Relaxed crystal structures

SrAuGe (P-6m2), relaxed in r2SCAN:
{"group": "P-6m2", "cell": {"a": 4.436, "c": 4.448}, "sites": [["Sr", "1a", 0, 0, 0], ["Au", "1d", "1/3", "2/3", 0.5], ["Ge", "1f", "2/3", "1/3", 0.5]]}

LiBeGe (P4/nmm), relaxed in r2SCAN:
{"group": "P4/nmm", "origin": 2, "cell": {"a": 3.571, "c": 6.662}, "sites": [["Be", "2a", 0.75, 0.25, 0], ["Ge", "2c", 0.25, 0.25, 0.2307], ["Li", "2c", 0.25, 0.25, 0.6405]]}

MgAgGe (P4/nmm), relaxed in PBEsol:
{"group": "P4/nmm", "origin": 2, "cell": {"a": 4.124, "c": 6.575}, "sites": [["Ag", "2a", 0.75, 0.25, 0], ["Ge", "2c", 0.25, 0.25, 0.2676], ["Mg", "2c", 0.25, 0.25, 0.6766]]}

Mg2Cu2GeSi (P4mm), relaxed in r2SCAN:
{"group": "P4mm", "cell": {"a": 3.934, "c": 6.192}, "sites": [["Cu", "2c", 0.5, 0, 0], ["Ge", "1a", 0, 0, 0.2481], ["Mg", "1a", 0, 0, 0.684], ["Si", "1b", 0.5, 0.5, 0.7755], ["Mg", "1b", 0.5, 0.5, 0.3345]]}

NaCa2Cu6Ge6 (I4/mmm), relaxed in PBEsol:
{"group": "I4/mmm", "cell": {"a": 4.088, "c": 30.34}, "sites": [["Na", "2a", 0, 0, 0], ["Ca", "4e", 0, 0, 0.333], ["Cu", "8g", 0, 0.5, 0.0836], ["Cu", "4d", 0, 0.5, 0.25], ["Ge", "4e", 0, 0, 0.1258], ["Ge", "4e", 0, 0, 0.2077], ["Ge", "4e", 0, 0, 0.459]]}

Mg2Cu2GeSi (P4/nmm), relaxed in r2SCAN:
{"group": "P4/nmm", "origin": 2, "cell": {"a": 3.919, "c": 12.459}, "sites": [["Cu", "4f", 0.75, 0.25, 0.2547], ["Ge", "2c", 0.25, 0.25, 0.1293], ["Mg", "2c", 0.25, 0.25, 0.9103], ["Si", "2c", 0.25, 0.25, 0.6332], ["Mg", "2c", 0.25, 0.25, 0.4157]]}

CaMgCu2Ge2 (P4/nmm), relaxed in PBEsol:
{"group": "P4/nmm", "origin": 2, "cell": {"a": 4.025, "c": 13.193}, "sites": [["Cu", "4f", 0.75, 0.25, 0.2325], ["Ge", "2c", 0.25, 0.25, 0.1229], ["Mg", "2c", 0.25, 0.25, 0.9157], ["Ge", "2c", 0.25, 0.25, 0.6567], ["Ca", "2c", 0.25, 0.25, 0.4067]]}

MgCu2ZnGe2 (P4/nmm), relaxed in r2SCAN:
{"group": "P4/nmm", "origin": 2, "cell": {"a": 3.953, "c": 11.957}, "sites": [["Cu", "4f", 0.75, 0.25, 0.2617], ["Ge", "2c", 0.25, 0.25, 0.1337], ["Mg", "2c", 0.25, 0.25, 0.9066], ["Ge", "2c", 0.25, 0.25, 0.6067], ["Zn", "2c", 0.25, 0.25, 0.4002]]}

BaCuGe (P63/mmc), relaxed in r2SCAN:
{"group": "P6_3/mmc", "cell": {"a": 4.26, "c": 9.921}, "sites": [["Ba", "2a", 0, 0, 0], ["Cu", "2c", "1/3", "2/3", 0.25], ["Ge", "2d", "1/3", "2/3", 0.75]]}
